Relaxed structures from a DFT study of these cases:
- Pt on Si's site in RhSi (Pnma)
- Pt on Rh's site in RhSi (Pnma)

They can include metastable forms and reference structures, such as a clean host or a free molecule. Learned potentials proposed many of the starting structures, and made any amorphous part.

A periodic cell (PtRh96Si95), relaxed in r2SCAN:
192
Lattice="-11.0899 9.2842 0 11.0899 9.2842 0 0 -9.2842 -12.7443" pbc="T T T"
Si 1.752 -6.979 -12.374
Si -3.785 -3.876 -12.37
Si 1.747 -3.867 -12.373
Si 7.331 -0.896 -12.42
Si -9.344 -0.794 -12.414
Si -3.785 -0.766 -12.37
Si 1.747 -0.775 -12.373
Si 1.752 2.336 -12.374
Si 7.3 2.284 -12.371
Si -3.79 2.358 -12.371
Si 1.745 5.437 -12.414
Si -3.759 5.538 -12.42
Rh 0.011 -5.444 -11.451
Rh -5.512 -2.321 -11.463
Rh 0.008 -2.321 -11.453
Rh -5.53 0.787 -11.46
Rh 0.011 0.802 -11.451
Rh 0.012 3.936 -11.459
Rh 5.56 3.855 -11.46
Rh 0.012 9.99 -11.459
Rh 5.549 -2.321 -11.428
Rh 5.561 0.732 -11.45
Rh -5.528 3.911 -11.45
Rh 0.09 6.963 -11.366
Rh -2.76 -5.448 -10.856
Rh -8.303 0.748 -10.861
Rh 8.323 0.68 -10.873
Rh -2.76 0.806 -10.856
Rh 2.787 3.894 -10.861
Rh -2.767 3.962 -10.873
Rh 2.83 6.963 -10.854
Rh 2.781 -5.418 -10.849
Rh -2.753 -2.321 -10.848
Rh 2.77 -2.321 -10.836
Rh 2.781 0.776 -10.849
Rh -2.796 6.963 -10.567
Si -1.017 -3.88 -9.933
Si -6.548 -0.773 -9.932
Si -1.017 -0.762 -9.933
Si 4.509 -0.778 -9.902
Si -6.566 2.331 -9.943
Si 4.524 2.312 -9.943
Si 10.068 2.281 -9.941
Si -1.022 2.361 -9.941
Si -6.58 5.42 -9.902
Si -1.037 5.438 -9.872
Si 4.542 5.415 -9.932
Si -1.037 8.488 -9.872
Si 1.01 -5.431 -9.198
Si -4.516 -2.321 -9.197
Si 1.006 -2.321 -9.188
Si -4.524 0.78 -9.206
Si 1.01 0.789 -9.198
Si 6.554 0.767 -9.204
Si -4.536 3.875 -9.204
Si 1.022 3.888 -9.201
Si 6.566 3.862 -9.206
Si 1.06 6.963 -9.176
Si 1.022 10.038 -9.201
Si -4.574 6.963 -9.1
Rh -2.781 -0.756 -8.28
Rh 2.748 -0.765 -8.26
Rh -8.333 2.311 -8.28
Rh -2.792 2.337 -8.289
Rh 2.757 2.332 -8.28
Rh 8.297 2.306 -8.289
Rh -8.342 5.407 -8.26
Rh 2.772 5.414 -8.271
Rh 8.309 5.398 -8.28
Rh 2.772 8.512 -8.271
Rh -2.796 5.348 -8.207
Rh -2.796 8.578 -8.207
Rh -0.016 -3.885 -7.667
Rh -5.55 -0.766 -7.67
Rh -0.016 -0.757 -7.667
Rh -5.565 2.315 -7.672
Rh -0.014 2.347 -7.67
Rh 5.525 2.327 -7.672
Rh -0.009 5.427 -7.651
Rh 5.54 5.408 -7.67
Rh -0.009 8.499 -7.651
Rh -0.014 11.58 -7.67
Rh 5.516 -0.743 -7.638
Rh -5.574 5.385 -7.638
Si -1.751 -2.321 -6.76
Si -1.749 0.793 -6.754
Si 9.341 3.849 -6.754
Si 3.781 0.786 -6.737
Si -7.309 3.856 -6.737
Si -1.745 3.854 -6.712
Si 3.795 3.871 -6.739
Si -7.31 6.963 -6.73
Si -1.772 6.963 -6.734
Si 3.805 6.963 -6.737
Si -1.745 10.072 -6.712
Si 3.795 10.055 -6.739
Si -3.784 -0.765 -6.019
Si 1.748 -0.771 -6.001
Si -3.807 2.335 -6.029
Si 1.757 2.339 -6.019
Si 7.283 2.307 -6.029
Si -9.342 5.413 -6.001
Si -3.795 5.409 -5.985
Si 1.762 5.425 -6.009
Si 7.306 5.407 -6.019
Si -3.795 8.517 -5.985
Si 1.762 8.502 -6.009
Si 1.757 11.587 -6.019
Rh 0.01 -2.321 -5.098
Rh 0.022 0.811 -5.099
Rh -5.534 3.862 -5.079
Rh 0.019 3.883 -5.075
Rh 5.556 3.876 -5.086
Rh -5.537 6.963 -5.078
Rh 0.009 6.963 -5.076
Rh 5.568 6.963 -5.086
Rh 0.019 10.043 -5.075
Rh -5.534 10.065 -5.079
Rh 5.556 10.051 -5.086
Rh 0.022 13.115 -5.099
Rh -2.758 0.822 -4.524
Rh 2.794 0.789 -4.484
Rh 8.332 3.82 -4.524
Rh -8.296 3.853 -4.484
Rh -2.758 3.854 -4.463
Rh 2.789 3.879 -4.478
Rh -8.315 6.963 -4.47
Rh -2.767 6.963 -4.459
Rh 2.789 6.963 -4.473
Rh 8.342 6.963 -4.5
Rh 2.789 10.048 -4.478
Rh -2.758 10.072 -4.463
Si -1.01 -0.76 -3.602
Si 4.524 2.326 -3.551
Si -6.563 5.417 -3.551
Si -6.563 8.51 -3.551
Si 4.524 11.6 -3.551
Si -1.01 14.687 -3.602
Si -1.019 2.335 -3.546
Si -1.022 5.42 -3.544
Si 4.531 5.429 -3.546
Si -1.022 8.507 -3.544
Si 4.531 8.497 -3.546
Si -1.019 11.591 -3.546
Si 1.046 0.815 -2.856
Si 6.541 3.852 -2.85
Si 6.541 10.075 -2.85
Si 1.046 13.112 -2.856
Si -4.532 3.859 -2.818
Si 1.028 3.88 -2.82
Si -10.108 6.963 -2.785
Si -4.528 6.963 -2.81
Si 1.015 6.963 -2.815
Si 6.626 6.963 -2.818
Si 1.028 10.046 -2.82
Si -4.532 10.067 -2.818
Rh 8.263 8.678 -2.054
Rh -2.827 14.532 -2.054
Rh -2.788 2.334 -1.888
Rh 2.763 2.333 -1.896
Rh -2.783 5.4 -1.889
Rh 2.757 5.425 -1.894
Rh -8.321 8.51 -1.903
Rh -2.783 8.526 -1.889
Rh 2.757 8.501 -1.894
Rh -2.788 11.593 -1.888
Rh 2.763 11.593 -1.896
Rh 2.769 14.7 -1.903
Rh -0.011 -0.635 -1.367
Rh -0.011 14.561 -1.367
Rh -0.015 2.335 -1.289
Rh -5.548 5.406 -1.289
Rh -0.014 5.406 -1.283
Rh 5.529 5.427 -1.291
Rh -5.548 8.52 -1.289
Rh -0.014 8.52 -1.283
Rh 5.529 8.5 -1.291
Rh -5.56 11.623 -1.284
Rh -0.015 11.591 -1.289
Rh 5.53 11.588 -1.284
Si -1.755 3.86 -0.354
Si 3.792 3.881 -0.358
Si -7.283 6.963 -0.377
Si -1.757 6.963 -0.363
Si 3.792 10.046 -0.358
Si 9.333 10.02 -0.367
Si -7.297 10.056 -0.373
Si -1.755 10.066 -0.354
Si -1.757 13.19 -0.367
Si 3.793 13.154 -0.373
Si 3.796 6.963 -0.348
Pt -1.909 16.247 -0.306

A periodic cell (PtRh95Si96), relaxed in r2SCAN:
192
Lattice="-11.0899 9.2842 0 11.0899 9.2842 0 0 -9.2842 -12.7443" pbc="T T T"
Si 1.754 -6.964 -12.378
Si -3.794 -3.866 -12.371
Si 1.758 -3.868 -12.379
Si -9.34 -0.774 -12.38
Si -3.794 -0.776 -12.371
Si 1.758 -0.774 -12.379
Si 7.301 -0.771 -12.39
Si -3.791 2.316 -12.38
Si 1.754 2.322 -12.378
Si 7.299 2.326 -12.38
Si -3.789 5.413 -12.39
Si 1.75 5.416 -12.38
Rh 5.557 -2.321 -11.464
Rh -5.533 0.774 -11.451
Rh 5.557 0.774 -11.458
Rh -5.533 3.868 -11.458
Rh 0.011 3.866 -11.459
Rh 5.557 3.868 -11.451
Rh 0.011 6.963 -11.465
Rh 0.011 10.06 -11.459
Rh 0.012 -5.414 -11.449
Rh -5.533 -2.321 -11.448
Rh 0.012 -2.321 -11.444
Rh 0.012 0.771 -11.449
Rh 8.329 0.77 -10.857
Rh -2.761 3.872 -10.857
Rh -2.761 6.963 -10.864
Rh -2.761 -5.417 -10.841
Rh 2.784 -5.418 -10.848
Rh -2.76 -2.321 -10.832
Rh 2.784 -2.321 -10.847
Rh -8.305 0.77 -10.849
Rh -2.761 0.775 -10.841
Rh 2.784 0.776 -10.848
Rh 2.785 3.872 -10.849
Rh 2.786 6.963 -10.849
Si -1.019 -3.871 -9.916
Si -6.56 -0.773 -9.919
Si -1.019 -0.771 -9.916
Si 4.521 -0.775 -9.929
Si -6.565 2.324 -9.924
Si -1.019 2.324 -9.923
Si 4.525 2.318 -9.924
Si 10.071 2.318 -9.923
Si -6.569 5.417 -9.929
Si -1.018 5.418 -9.93
Si 4.53 5.415 -9.919
Si -1.018 8.509 -9.93
Si 1.018 -5.422 -9.192
Si -4.526 -2.321 -9.181
Si 1.017 -2.321 -9.185
Si -4.528 0.787 -9.19
Si 1.018 0.78 -9.192
Si 6.562 0.763 -9.202
Si -4.528 3.879 -9.202
Si 1.021 3.874 -9.199
Si 6.562 3.855 -9.19
Si -4.527 6.963 -9.209
Si 1.022 6.963 -9.203
Si 1.021 10.052 -9.199
Rh -2.783 -0.755 -8.255
Rh 2.756 -0.772 -8.268
Rh -8.329 2.319 -8.269
Rh -2.785 2.345 -8.269
Rh 2.761 2.323 -8.269
Rh 8.305 2.297 -8.269
Rh -8.334 5.414 -8.268
Rh -2.785 5.425 -8.277
Rh 2.765 5.418 -8.268
Rh 8.307 5.397 -8.255
Rh -2.785 8.501 -8.277
Rh 2.765 8.508 -8.268
Rh -0.013 -3.88 -7.655
Rh -5.553 -0.765 -7.657
Rh -0.013 -0.762 -7.655
Rh 5.528 -0.784 -7.669
Rh -5.558 2.339 -7.664
Rh -0.011 2.337 -7.663
Rh 5.532 2.304 -7.664
Rh -5.562 5.426 -7.669
Rh -0.008 5.423 -7.666
Rh 5.537 5.407 -7.657
Rh -0.008 8.503 -7.666
Rh -0.011 11.589 -7.663
Si -1.74 -2.321 -6.784
Si -1.753 0.798 -6.735
Si 3.786 0.77 -6.737
Si 9.337 3.844 -6.735
Si -7.304 3.872 -6.737
Si -1.747 3.887 -6.738
Si 3.795 3.865 -6.738
Si -7.312 6.963 -6.736
Si -1.746 6.963 -6.738
Si 3.804 6.963 -6.736
Si -1.747 10.04 -6.738
Si 3.795 10.061 -6.738
Si 1.743 -0.768 -6.001
Si -3.796 -0.711 -6.006
Si 1.756 2.33 -6.01
Si 7.296 2.281 -6.013
Si -3.793 2.361 -6.013
Si -9.346 5.41 -6.001
Si -3.798 5.43 -6.021
Si 1.763 5.42 -6.011
Si 7.294 5.353 -6.006
Si -3.798 8.496 -6.021
Si 1.763 8.507 -6.011
Si 1.756 11.596 -6.01
Rh -0.016 -2.321 -5.076
Rh 0.009 0.808 -5.083
Rh 5.559 3.841 -5.081
Rh -5.537 3.89 -5.084
Rh 0.017 3.892 -5.082
Rh -5.543 6.963 -5.083
Rh 0.02 6.963 -5.081
Rh 5.572 6.963 -5.081
Rh -5.537 10.036 -5.084
Rh 0.017 10.034 -5.082
Rh 5.559 10.086 -5.081
Rh 0.009 13.119 -5.083
Rh -2.761 0.848 -4.476
Rh 2.78 0.777 -4.475
Rh 8.329 3.794 -4.476
Rh -8.309 3.865 -4.475
Rh -2.759 3.911 -4.477
Rh 2.79 3.869 -4.477
Rh -8.325 6.963 -4.475
Rh -2.761 6.963 -4.477
Rh 2.798 6.963 -4.477
Pt 8.32 6.963 -4.482
Rh -2.759 10.015 -4.477
Rh 2.79 10.057 -4.477
Si -1.002 -0.728 -3.554
Si 4.537 5.406 -3.558
Si 4.537 8.521 -3.558
Si -1.002 14.655 -3.554
Si 4.525 2.306 -3.548
Si -1.016 2.353 -3.546
Si -6.575 5.422 -3.546
Si -1.015 5.428 -3.54
Si -6.575 8.505 -3.546
Si -1.015 8.499 -3.54
Si -1.016 11.574 -3.546
Si 4.525 11.621 -3.548
Si 1.021 0.79 -2.818
Si 6.566 3.844 -2.822
Si -4.526 3.883 -2.823
Si 1.028 3.878 -2.82
Si -10.089 6.963 -2.818
Si -4.529 6.963 -2.823
Si 1.034 6.963 -2.82
Si 6.542 6.963 -2.79
Si -4.526 10.043 -2.823
Si 1.028 10.048 -2.82
Si 6.566 10.082 -2.822
Si 1.021 13.137 -2.818
Rh -2.783 2.347 -1.894
Rh 2.762 2.319 -1.895
Rh -2.784 5.427 -1.888
Rh 2.769 5.414 -1.898
Rh -8.336 8.508 -1.895
Rh -2.784 8.499 -1.888
Rh 2.769 8.512 -1.898
Rh 8.308 8.525 -1.915
Rh -2.783 11.58 -1.894
Rh 2.762 11.608 -1.895
Rh -2.782 14.685 -1.915
Rh 2.754 14.703 -1.895
Rh -0.015 -0.762 -1.294
Rh -0.01 2.339 -1.288
Rh -5.56 5.422 -1.286
Rh -0.008 5.424 -1.285
Rh 5.539 5.394 -1.294
Rh -5.56 8.504 -1.286
Rh -0.008 8.503 -1.285
Rh 5.539 8.532 -1.294
Rh -5.557 11.588 -1.289
Rh -0.01 11.588 -1.288
Rh 5.533 11.623 -1.289
Rh -0.015 14.688 -1.294
Si -1.753 3.879 -0.355
Si 3.792 3.862 -0.364
Si -7.301 6.963 -0.361
Si 3.796 6.963 -0.37
Si -1.753 10.047 -0.355
Si -7.301 10.053 -0.362
Si 3.792 10.064 -0.364
Si 9.336 10.07 -0.372
Si -1.754 13.14 -0.372
Si 3.789 13.158 -0.362
Si -1.754 16.247 -0.385
Si -1.752 6.963 -0.349
